Relaxed structures from a DFT study of F at the coincidence interface of Mo(110) with Ta-terminated WC-type TaN(0001)

They can include metastable forms and reference structures, such as a clean host or a free molecule. Learned potentials proposed many of the starting structures, and made any amorphous part.

A slab (FMo90N42Ta56), relaxed in r2SCAN with the first 43 atoms held:
189
Lattice="0 7.7175 0 -13.6428 0 0 0 0 35.09" pbc="T T F"
N -2.921 0.584 13.675
N -5.828 1.098 13.682
N -8.746 1.564 13.696
N -11.68 2.104 13.707
N -0.978 2.755 13.675
N -3.889 3.339 13.678
N -6.8 3.826 13.684
N -9.723 4.302 13.704
N -12.662 4.89 13.697
N -1.952 5.534 13.675
N -4.857 6.083 13.681
N -7.773 6.551 13.688
N -10.701 7.053 13.709
N 0 7.683 13.682
Ta -1.297 1.133 15.141
Ta -12.984 3.204 15.148
Ta -2.275 3.939 15.149
Ta -0.32 6.031 15.143
Ta -11.999 0.39 15.154
Ta -4.219 1.757 15.163
Ta -7.124 2.152 15.162
Ta -10.029 2.562 15.171
Ta -5.192 4.478 15.163
Ta -8.088 4.849 15.164
Ta -11.01 5.319 15.166
Ta -3.247 6.723 15.158
Ta -6.16 7.177 15.162
Ta -9.056 7.554 15.168
Mo -5.319 0.777 17.499
Mo -13.533 0.854 17.535
Mo -8.064 0.914 17.482
Mo -10.793 0.975 17.549
Mo -6.231 3.389 17.485
Mo -0.805 3.413 17.541
Mo -8.98 3.528 17.492
Mo -4.416 5.9 17.528
Mo -7.147 6.01 17.481
Mo -9.89 6.125 17.516
Mo -2.626 0.784 17.587
Mo -3.522 3.332 17.566
Mo -11.696 3.512 17.573
Mo -12.614 6.034 17.56
Mo -1.721 5.962 17.573
F -1.641 7.12 5.01
Ta -11.98 0.521 6.522
Ta -1.275 1.051 6.48
Ta -4.239 1.636 6.52
Ta -7.14 2.174 6.505
Ta -10.058 2.727 6.507
Ta -12.994 3.269 6.513
Ta -2.27 3.782 6.52
Ta -5.171 4.391 6.51
Ta -8.104 4.93 6.499
Ta -11.04 5.48 6.51
Ta -0.309 6.033 6.476
Ta -3.228 6.587 6.468
Ta -6.147 7.139 6.508
Ta -9.077 7.681 6.506
N -2.915 0.52 7.965
N -5.837 1.073 7.978
N -8.757 1.617 7.976
N -11.681 2.168 7.979
N -0.962 2.713 7.966
N -3.887 3.279 7.981
N -6.809 3.828 7.971
N -9.734 4.372 7.974
N -12.661 4.926 7.962
N -1.936 5.476 7.961
N -4.853 6.037 7.962
N -7.782 6.579 7.973
N -10.705 7.126 7.981
N -13.623 7.682 7.969
Ta -12.006 0.506 9.388
Ta -1.287 1.067 9.37
Ta -4.214 1.624 9.383
Ta -7.138 2.168 9.383
Ta -10.059 2.711 9.386
Ta -12.981 3.265 9.382
Ta -2.263 3.828 9.38
Ta -5.188 4.38 9.381
Ta -8.111 4.92 9.381
Ta -11.033 5.466 9.385
Ta -0.313 6.025 9.37
Ta -3.237 6.585 9.367
Ta -6.162 7.132 9.381
Ta -9.084 7.672 9.385
N -2.912 0.531 10.816
N -5.836 1.074 10.825
N -8.758 1.603 10.832
N -11.682 2.155 10.833
N -0.963 2.725 10.821
N -3.888 3.291 10.823
N -6.809 3.823 10.826
N -9.733 4.356 10.833
N -12.659 4.917 10.826
N -1.938 5.492 10.816
N -4.859 6.043 10.82
N -7.783 6.571 10.829
N -10.707 7.11 10.834
N -13.633 7.679 10.82
Ta -12.009 0.488 12.273
Ta -1.292 1.083 12.26
Ta -4.214 1.648 12.266
Ta -7.134 2.166 12.271
Ta -10.059 2.684 12.278
Ta -12.984 3.258 12.269
Ta -2.267 3.85 12.262
Ta -5.187 4.398 12.267
Ta -8.109 4.907 12.272
Ta -11.035 5.441 12.276
Ta -0.317 6.03 12.263
Ta -3.241 6.611 12.262
Ta -6.16 7.142 12.268
Ta -9.084 7.651 12.276
Mo -4.436 2.127 19.747
Mo -9.878 2.175 19.734
Mo -7.157 2.154 19.709
Mo -10.791 4.749 19.747
Mo -8.064 4.737 19.711
Mo -5.344 4.706 19.73
Mo -8.971 7.317 19.721
Mo -6.25 7.288 19.715
Mo -1.695 2.131 19.784
Mo -12.621 2.167 19.781
Mo -13.528 4.727 19.797
Mo -2.608 4.697 19.769
Mo -11.708 7.319 19.761
Mo -3.523 7.269 19.759
Mo -0.789 7.287 19.798
Mo -13.522 0.865 21.991
Mo -10.79 0.873 21.975
Mo -8.069 0.869 21.955
Mo -5.347 0.856 21.962
Mo -2.62 0.86 21.989
Mo -11.698 3.442 21.983
Mo -8.976 3.445 21.959
Mo -6.256 3.433 21.956
Mo -3.529 3.428 21.981
Mo -0.795 3.437 21.993
Mo -12.608 6.011 21.989
Mo -9.883 6.02 21.966
Mo -7.163 6.01 21.954
Mo -4.438 5.999 21.971
Mo -1.709 6.008 21.993
Mo -12.613 2.152 24.214
Mo -9.883 2.153 24.203
Mo -7.159 2.154 24.198
Mo -4.435 2.154 24.204
Mo -1.702 2.152 24.215
Mo -13.523 4.725 24.214
Mo -10.793 4.725 24.209
Mo -8.066 4.727 24.198
Mo -5.344 4.727 24.201
Mo -2.614 4.725 24.213
Mo -11.703 7.298 24.212
Mo -8.974 7.299 24.199
Mo -6.252 7.299 24.199
Mo -3.525 7.298 24.209
Mo -0.791 7.297 24.215
Mo -10.792 0.865 26.448
Mo -8.067 0.866 26.441
Mo -5.344 0.865 26.443
Mo -2.616 0.866 26.449
Mo -11.702 3.438 26.45
Mo -8.975 3.439 26.443
Mo -6.252 3.438 26.441
Mo -3.527 3.438 26.448
Mo -9.883 6.011 26.445
Mo -7.16 6.011 26.44
Mo -4.435 6.01 26.445
Mo -13.525 0.866 26.453
Mo -0.793 3.438 26.452
Mo -12.613 6.011 26.452
Mo -1.705 6.011 26.451
Mo -12.615 2.15 28.574
Mo -9.884 2.148 28.573
Mo -7.159 2.152 28.57
Mo -4.433 2.157 28.573
Mo -1.703 2.156 28.575
Mo -13.526 4.724 28.575
Mo -10.793 4.721 28.573
Mo -8.067 4.723 28.571
Mo -5.342 4.729 28.572
Mo -2.613 4.73 28.575
Mo -11.704 7.294 28.574
Mo -8.975 7.294 28.572
Mo -6.25 7.3 28.571
Mo -3.523 7.302 28.574
Mo -0.793 7.299 28.575

A slab (FMo90N42Ta56), relaxed in r2SCAN with the first 43 atoms held:
189
Lattice="0 7.7175 0 -13.6428 0 0 0 0 35.09" pbc="T T F"
N -2.921 0.584 13.675
N -5.828 1.098 13.682
N -8.746 1.564 13.696
N -11.68 2.104 13.707
N -0.978 2.755 13.675
N -3.889 3.339 13.678
N -6.8 3.826 13.684
N -9.723 4.302 13.704
N -12.662 4.89 13.697
N -1.952 5.534 13.675
N -4.857 6.083 13.681
N -7.773 6.551 13.688
N -10.701 7.053 13.709
N 0 7.683 13.682
Ta -1.297 1.133 15.141
Ta -12.984 3.204 15.148
Ta -2.275 3.939 15.149
Ta -0.32 6.031 15.143
Ta -11.999 0.39 15.154
Ta -4.219 1.757 15.163
Ta -7.124 2.152 15.162
Ta -10.029 2.562 15.171
Ta -5.192 4.478 15.163
Ta -8.088 4.849 15.164
Ta -11.01 5.319 15.166
Ta -3.247 6.723 15.158
Ta -6.16 7.177 15.162
Ta -9.056 7.554 15.168
Mo -5.319 0.777 17.499
Mo -13.533 0.854 17.535
Mo -8.064 0.914 17.482
Mo -10.793 0.975 17.549
Mo -6.231 3.389 17.485
Mo -0.805 3.413 17.541
Mo -8.98 3.528 17.492
Mo -4.416 5.9 17.528
Mo -7.147 6.01 17.481
Mo -9.89 6.125 17.516
Mo -2.626 0.784 17.587
Mo -3.522 3.332 17.566
Mo -11.696 3.512 17.573
Mo -12.614 6.034 17.56
Mo -1.721 5.962 17.573
F -3.218 6.538 4.42
Ta -3.235 6.58 6.297
Ta -12.001 0.521 6.516
Ta -1.27 1.095 6.515
Ta -4.213 1.657 6.521
Ta -7.133 2.166 6.522
Ta -10.056 2.721 6.507
Ta -12.98 3.277 6.508
Ta -2.243 3.784 6.502
Ta -5.223 4.358 6.517
Ta -8.103 4.928 6.503
Ta -11.023 5.476 6.513
Ta -0.265 6.015 6.509
Ta -6.206 7.134 6.51
Ta -9.086 7.687 6.512
N -2.911 0.522 7.952
N -5.84 1.071 7.979
N -8.759 1.617 7.981
N -11.678 2.168 7.979
N -0.965 2.719 7.972
N -3.891 3.271 7.975
N -6.806 3.823 7.978
N -9.733 4.372 7.979
N -12.653 4.93 7.977
N -1.934 5.479 7.95
N -4.869 6.03 7.957
N -7.782 6.582 7.976
N -10.704 7.129 7.981
N -13.623 7.683 7.976
Ta -3.238 6.585 9.347
Ta -12.006 0.508 9.388
Ta -1.289 1.066 9.377
Ta -4.213 1.619 9.379
Ta -7.138 2.167 9.39
Ta -10.059 2.71 9.388
Ta -12.981 3.266 9.384
Ta -2.265 3.832 9.373
Ta -5.185 4.38 9.38
Ta -8.112 4.919 9.385
Ta -11.032 5.467 9.389
Ta -0.316 6.027 9.376
Ta -6.16 7.131 9.379
Ta -9.085 7.672 9.389
N -2.913 0.528 10.812
N -5.834 1.073 10.826
N -8.759 1.602 10.835
N -11.682 2.155 10.833
N -0.965 2.729 10.821
N -3.886 3.29 10.821
N -6.809 3.823 10.828
N -9.732 4.355 10.835
N -12.658 4.916 10.829
N -1.942 5.493 10.812
N -4.857 6.043 10.815
N -7.783 6.57 10.83
N -10.708 7.111 10.836
N -13.633 7.68 10.825
Ta -12.01 0.488 12.274
Ta -1.293 1.083 12.261
Ta -4.214 1.648 12.265
Ta -7.133 2.166 12.272
Ta -10.059 2.683 12.279
Ta -12.985 3.259 12.27
Ta -2.267 3.85 12.26
Ta -5.186 4.398 12.266
Ta -8.108 4.907 12.274
Ta -11.035 5.441 12.278
Ta -0.318 6.03 12.264
Ta -3.241 6.61 12.256
Ta -6.159 7.141 12.268
Ta -9.083 7.651 12.277
Mo -4.435 2.128 19.747
Mo -9.878 2.175 19.734
Mo -7.157 2.155 19.709
Mo -10.791 4.749 19.747
Mo -8.064 4.738 19.711
Mo -5.344 4.707 19.73
Mo -8.97 7.317 19.721
Mo -6.25 7.288 19.715
Mo -1.695 2.131 19.784
Mo -12.62 2.167 19.781
Mo -13.528 4.728 19.797
Mo -2.607 4.698 19.769
Mo -11.707 7.32 19.761
Mo -3.523 7.269 19.759
Mo -0.789 7.288 19.798
Mo -13.521 0.866 21.991
Mo -10.79 0.875 21.975
Mo -8.068 0.871 21.955
Mo -5.346 0.858 21.962
Mo -2.619 0.861 21.989
Mo -11.697 3.443 21.983
Mo -8.975 3.447 21.959
Mo -6.255 3.435 21.956
Mo -3.528 3.429 21.981
Mo -0.794 3.438 21.993
Mo -12.607 6.012 21.989
Mo -9.882 6.021 21.966
Mo -7.162 6.012 21.953
Mo -4.437 6 21.971
Mo -1.708 6.01 21.993
Mo -12.612 2.153 24.213
Mo -9.883 2.154 24.203
Mo -7.158 2.155 24.198
Mo -4.434 2.156 24.204
Mo -1.702 2.154 24.215
Mo -13.523 4.726 24.214
Mo -10.792 4.726 24.209
Mo -8.065 4.728 24.198
Mo -5.343 4.728 24.201
Mo -2.613 4.726 24.213
Mo -11.702 7.299 24.212
Mo -8.973 7.3 24.199
Mo -6.251 7.3 24.199
Mo -3.524 7.3 24.209
Mo -0.791 7.298 24.215
Mo -10.791 0.867 26.447
Mo -8.066 0.868 26.441
Mo -5.343 0.867 26.443
Mo -2.615 0.868 26.449
Mo -11.701 3.44 26.45
Mo -8.974 3.44 26.442
Mo -6.251 3.44 26.441
Mo -3.526 3.44 26.447
Mo -9.882 6.012 26.445
Mo -7.159 6.013 26.44
Mo -4.434 6.012 26.445
Mo -13.524 0.867 26.453
Mo -0.792 3.44 26.452
Mo -12.612 6.012 26.452
Mo -1.704 6.013 26.451
Mo -9.883 2.15 28.573
Mo -12.614 2.152 28.574
Mo -7.158 2.154 28.57
Mo -4.431 2.159 28.573
Mo -1.702 2.158 28.575
Mo -13.525 4.726 28.575
Mo -10.792 4.722 28.573
Mo -8.066 4.724 28.571
Mo -5.34 4.731 28.572
Mo -2.612 4.731 28.575
Mo -11.703 7.295 28.574
Mo -8.974 7.296 28.572
Mo -6.249 7.302 28.57
Mo -3.522 7.304 28.574
Mo -0.792 7.301 28.575

A slab (FMo90N42Ta56), relaxed in r2SCAN with the first 43 atoms held:
189
Lattice="0 7.7175 0 -13.6428 0 0 0 0 35.09" pbc="T T F"
N -2.921 0.584 13.675
N -5.828 1.098 13.682
N -8.746 1.564 13.696
N -11.68 2.104 13.707
N -0.978 2.755 13.675
N -3.889 3.339 13.678
N -6.8 3.826 13.684
N -9.723 4.302 13.704
N -12.662 4.89 13.697
N -1.952 5.534 13.675
N -4.857 6.083 13.681
N -7.773 6.551 13.688
N -10.701 7.053 13.709
N 0 7.683 13.682
Ta -1.297 1.133 15.141
Ta -12.984 3.204 15.148
Ta -2.275 3.939 15.149
Ta -0.32 6.031 15.143
Ta -11.999 0.39 15.154
Ta -4.219 1.757 15.163
Ta -7.124 2.152 15.162
Ta -10.029 2.562 15.171
Ta -5.192 4.478 15.163
Ta -8.088 4.849 15.164
Ta -11.01 5.319 15.166
Ta -3.247 6.723 15.158
Ta -6.16 7.177 15.162
Ta -9.056 7.554 15.168
Mo -5.319 0.777 17.499
Mo -13.533 0.854 17.535
Mo -8.064 0.914 17.482
Mo -10.793 0.975 17.549
Mo -6.231 3.389 17.485
Mo -0.805 3.413 17.541
Mo -8.98 3.528 17.492
Mo -4.416 5.9 17.528
Mo -7.147 6.01 17.481
Mo -9.89 6.125 17.516
Mo -2.626 0.784 17.587
Mo -3.522 3.332 17.566
Mo -11.696 3.512 17.573
Mo -12.614 6.034 17.56
Mo -1.721 5.962 17.573
Ta -12.003 0.514 6.506
Ta -1.284 1.071 6.501
Ta -4.21 1.624 6.5
Ta -7.134 2.171 6.505
Ta -10.056 2.718 6.508
Ta -12.978 3.272 6.505
Ta -2.259 3.829 6.5
Ta -5.185 4.379 6.502
Ta -8.108 4.925 6.506
Ta -11.029 5.474 6.507
Ta -0.309 6.03 6.503
Ta -3.235 6.586 6.5
Ta -6.16 7.134 6.503
Ta -9.082 7.68 6.507
N -2.911 0.523 7.968
N -5.835 1.071 7.971
N -8.758 1.614 7.976
N -11.68 2.165 7.976
N -0.961 2.725 7.97
N -3.886 3.28 7.968
N -6.809 3.824 7.972
N -9.732 4.368 7.977
N -12.655 4.924 7.974
N -1.936 5.484 7.969
N -4.86 6.035 7.969
N -7.784 6.577 7.974
N -10.706 7.125 7.976
N -13.629 7.683 7.972
Ta -12.007 0.506 9.383
Ta -1.288 1.07 9.376
Ta -4.213 1.625 9.377
Ta -7.136 2.166 9.381
Ta -10.059 2.708 9.386
Ta -12.982 3.266 9.381
Ta -2.263 3.829 9.376
Ta -5.187 4.379 9.378
Ta -8.11 4.918 9.383
Ta -11.033 5.465 9.385
Ta -0.314 6.027 9.379
Ta -3.238 6.587 9.376
Ta -6.162 7.132 9.379
Ta -9.085 7.671 9.385
N -2.913 0.534 10.819
N -5.835 1.074 10.823
N -8.758 1.602 10.832
N -11.682 2.153 10.831
N -0.964 2.729 10.821
N -3.887 3.29 10.819
N -6.809 3.822 10.826
N -9.733 4.354 10.833
N -12.657 4.916 10.827
N -1.939 5.491 10.819
N -4.861 6.042 10.821
N -7.783 6.57 10.829
N -10.707 7.11 10.833
N -13.632 7.681 10.823
Ta -12.009 0.488 12.272
Ta -1.292 1.083 12.262
Ta -4.215 1.648 12.265
Ta -7.134 2.166 12.27
Ta -10.059 2.683 12.277
Ta -12.984 3.258 12.269
Ta -2.267 3.85 12.262
Ta -5.187 4.398 12.267
Ta -8.109 4.907 12.272
Ta -11.034 5.44 12.276
Ta -0.317 6.03 12.265
Ta -3.241 6.611 12.264
Ta -6.16 7.142 12.268
Ta -9.084 7.651 12.275
Mo -4.431 2.129 19.748
Mo -9.875 2.177 19.733
Mo -7.153 2.155 19.707
Mo -10.79 4.75 19.747
Mo -8.06 4.739 19.711
Mo -5.34 4.708 19.729
Mo -8.968 7.318 19.72
Mo -6.246 7.289 19.715
Mo -1.692 2.133 19.785
Mo -12.619 2.168 19.782
Mo -13.526 4.729 19.797
Mo -2.604 4.698 19.77
Mo -11.705 7.321 19.761
Mo -3.519 7.269 19.759
Mo -0.786 7.289 19.799
Mo -13.516 0.868 21.993
Mo -10.785 0.875 21.975
Mo -8.062 0.873 21.953
Mo -5.339 0.858 21.962
Mo -2.612 0.862 21.993
Mo -11.691 3.446 21.982
Mo -8.97 3.449 21.956
Mo -6.247 3.437 21.955
Mo -3.522 3.431 21.982
Mo -0.79 3.44 21.997
Mo -12.604 6.013 21.991
Mo -9.876 6.023 21.964
Mo -7.155 6.014 21.951
Mo -4.43 6.002 21.972
Mo -1.704 6.013 21.995
Mo -12.608 2.156 24.215
Mo -9.873 2.156 24.199
Mo -7.151 2.16 24.191
Mo -4.424 2.161 24.204
Mo -1.693 2.157 24.214
Mo -13.515 4.73 24.217
Mo -10.785 4.727 24.207
Mo -8.057 4.731 24.195
Mo -5.335 4.732 24.196
Mo -2.605 4.731 24.221
Mo -11.693 7.302 24.21
Mo -8.966 7.301 24.195
Mo -6.24 7.302 24.196
Mo -3.51 7.301 24.22
Mo -0.783 7.302 24.224
Mo -10.779 0.87 26.441
Mo -8.054 0.873 26.436
Mo -5.338 0.876 26.427
Mo -11.69 3.439 26.444
Mo -8.964 3.442 26.437
Mo -6.237 3.447 26.438
Mo -3.513 3.438 26.439
Mo -9.869 6.015 26.441
Mo -7.148 6.018 26.427
Mo -13.503 0.864 26.454
Mo -2.602 0.864 26.467
Mo -0.784 3.438 26.456
Mo -12.597 6.013 26.45
Mo -4.416 6.017 26.463
Mo -1.689 6.014 26.479
Mo -12.593 2.132 28.58
Mo -9.87 2.142 28.568
Mo -7.144 2.155 28.564
Mo -4.409 2.154 28.571
Mo -1.694 2.214 28.562
Mo -13.433 4.685 28.569
Mo -10.764 4.719 28.579
Mo -8.059 4.73 28.568
Mo -5.353 4.735 28.558
Mo -2.58 4.704 28.623
Mo -11.711 7.294 28.577
Mo -8.955 7.288 28.567
Mo -6.23 7.303 28.569
Mo -0.723 7.27 28.62
Mo -3.572 7.366 28.596
F -2.293 6.453 30.058

A slab (FMo90N42Ta56), relaxed in r2SCAN with the first 43 atoms held:
189
Lattice="0 7.7175 0 -13.6428 0 0 0 0 35.09" pbc="T T F"
N -2.921 0.584 13.675
N -5.828 1.098 13.682
N -8.746 1.564 13.696
N -11.68 2.104 13.707
N -0.978 2.755 13.675
N -3.889 3.339 13.678
N -6.8 3.826 13.684
N -9.723 4.302 13.704
N -12.662 4.89 13.697
N -1.952 5.534 13.675
N -4.857 6.083 13.681
N -7.773 6.551 13.688
N -10.701 7.053 13.709
N 0 7.683 13.682
Ta -1.297 1.133 15.141
Ta -12.984 3.204 15.148
Ta -2.275 3.939 15.149
Ta -0.32 6.031 15.143
Ta -11.999 0.39 15.154
Ta -4.219 1.757 15.163
Ta -7.124 2.152 15.162
Ta -10.029 2.562 15.171
Ta -5.192 4.478 15.163
Ta -8.088 4.849 15.164
Ta -11.01 5.319 15.166
Ta -3.247 6.723 15.158
Ta -6.16 7.177 15.162
Ta -9.056 7.554 15.168
Mo -5.319 0.777 17.499
Mo -13.533 0.854 17.535
Mo -8.064 0.914 17.482
Mo -10.793 0.975 17.549
Mo -6.231 3.389 17.485
Mo -0.805 3.413 17.541
Mo -8.98 3.528 17.492
Mo -4.416 5.9 17.528
Mo -7.147 6.01 17.481
Mo -9.89 6.125 17.516
Mo -2.626 0.784 17.587
Mo -3.522 3.332 17.566
Mo -11.696 3.512 17.573
Mo -12.614 6.034 17.56
Mo -1.721 5.962 17.573
Ta -12.003 0.514 6.506
Ta -1.284 1.071 6.501
Ta -4.21 1.624 6.501
Ta -7.134 2.171 6.505
Ta -10.056 2.718 6.508
Ta -12.978 3.272 6.505
Ta -2.259 3.829 6.5
Ta -5.185 4.379 6.502
Ta -8.108 4.925 6.506
Ta -11.029 5.474 6.508
Ta -0.309 6.03 6.503
Ta -3.235 6.586 6.5
Ta -6.16 7.134 6.503
Ta -9.082 7.68 6.507
N -2.911 0.524 7.968
N -5.835 1.071 7.971
N -8.758 1.614 7.976
N -11.68 2.165 7.976
N -0.961 2.725 7.97
N -3.886 3.28 7.968
N -6.809 3.824 7.972
N -9.732 4.369 7.977
N -12.655 4.924 7.974
N -1.936 5.484 7.969
N -4.86 6.035 7.969
N -7.784 6.577 7.974
N -10.706 7.125 7.977
N -13.629 7.683 7.972
Ta -12.007 0.506 9.383
Ta -1.288 1.07 9.376
Ta -4.213 1.625 9.377
Ta -7.136 2.166 9.381
Ta -10.059 2.708 9.386
Ta -12.982 3.266 9.381
Ta -2.263 3.829 9.376
Ta -5.187 4.379 9.378
Ta -8.11 4.918 9.383
Ta -11.033 5.465 9.385
Ta -0.314 6.027 9.379
Ta -3.238 6.587 9.376
Ta -6.162 7.132 9.38
Ta -9.085 7.671 9.385
N -2.913 0.534 10.819
N -5.835 1.074 10.823
N -8.758 1.602 10.832
N -11.682 2.153 10.831
N -0.964 2.729 10.821
N -3.887 3.29 10.819
N -6.809 3.822 10.826
N -9.733 4.354 10.833
N -12.657 4.916 10.828
N -1.939 5.492 10.819
N -4.861 6.042 10.821
N -7.783 6.57 10.829
N -10.707 7.111 10.833
N -13.632 7.681 10.823
Ta -12.009 0.488 12.272
Ta -1.292 1.083 12.262
Ta -4.215 1.648 12.265
Ta -7.134 2.166 12.27
Ta -10.059 2.683 12.277
Ta -12.984 3.258 12.269
Ta -2.267 3.85 12.262
Ta -5.187 4.398 12.267
Ta -8.109 4.907 12.272
Ta -11.034 5.44 12.276
Ta -0.317 6.03 12.265
Ta -3.241 6.611 12.264
Ta -6.16 7.142 12.268
Ta -9.084 7.651 12.275
Mo -4.435 2.128 19.747
Mo -9.878 2.175 19.733
Mo -7.155 2.155 19.709
Mo -8.063 4.738 19.711
Mo -5.343 4.707 19.732
Mo -10.79 4.75 19.746
Mo -8.968 7.318 19.721
Mo -6.249 7.288 19.715
Mo -1.696 2.132 19.785
Mo -12.621 2.169 19.78
Mo -13.529 4.728 19.797
Mo -2.608 4.698 19.769
Mo -11.708 7.32 19.761
Mo -3.523 7.27 19.76
Mo -0.789 7.288 19.797
Mo -13.522 0.867 21.99
Mo -10.788 0.875 21.971
Mo -8.067 0.871 21.954
Mo -5.343 0.858 21.966
Mo -2.619 0.861 21.99
Mo -11.696 3.444 21.982
Mo -8.973 3.449 21.96
Mo -6.253 3.435 21.957
Mo -3.529 3.431 21.984
Mo -0.796 3.44 21.993
Mo -12.607 6.013 21.986
Mo -9.882 6.022 21.964
Mo -7.159 6.013 21.956
Mo -4.435 5.999 21.973
Mo -1.71 6.01 21.994
Mo -12.61 2.154 24.207
Mo -9.883 2.157 24.199
Mo -7.153 2.157 24.199
Mo -4.432 2.156 24.204
Mo -1.702 2.152 24.215
Mo -13.525 4.728 24.211
Mo -10.791 4.729 24.204
Mo -8.065 4.729 24.196
Mo -5.34 4.729 24.209
Mo -2.616 4.73 24.224
Mo -11.701 7.301 24.209
Mo -8.971 7.303 24.197
Mo -6.249 7.3 24.201
Mo -3.522 7.3 24.218
Mo -0.789 7.299 24.21
Mo -10.789 0.871 26.442
Mo -8.065 0.874 26.434
Mo -5.339 0.875 26.446
Mo -2.615 0.875 26.443
Mo -11.702 3.441 26.445
Mo -8.975 3.443 26.436
Mo -6.259 3.448 26.441
Mo -0.785 3.436 26.436
Mo -12.611 6.013 26.439
Mo -9.884 6.016 26.441
Mo -7.161 6.018 26.439
Mo -13.525 0.865 26.45
Mo -3.527 3.45 26.465
Mo -4.437 6.016 26.472
Mo -1.709 6.013 26.469
Mo -4.427 2.11 28.56
Mo -12.613 2.158 28.568
Mo -9.881 2.165 28.568
Mo -7.166 2.181 28.575
Mo -1.711 2.169 28.572
Mo -13.533 4.731 28.574
Mo -10.797 4.737 28.567
Mo -8.044 4.732 28.573
Mo -2.547 4.674 28.598
Mo -5.392 4.766 28.616
Mo -11.697 7.296 28.571
Mo -8.989 7.306 28.577
Mo -6.327 7.348 28.564
Mo -3.541 7.341 28.619
Mo -0.764 7.302 28.562
F -3.831 5.583 30.056
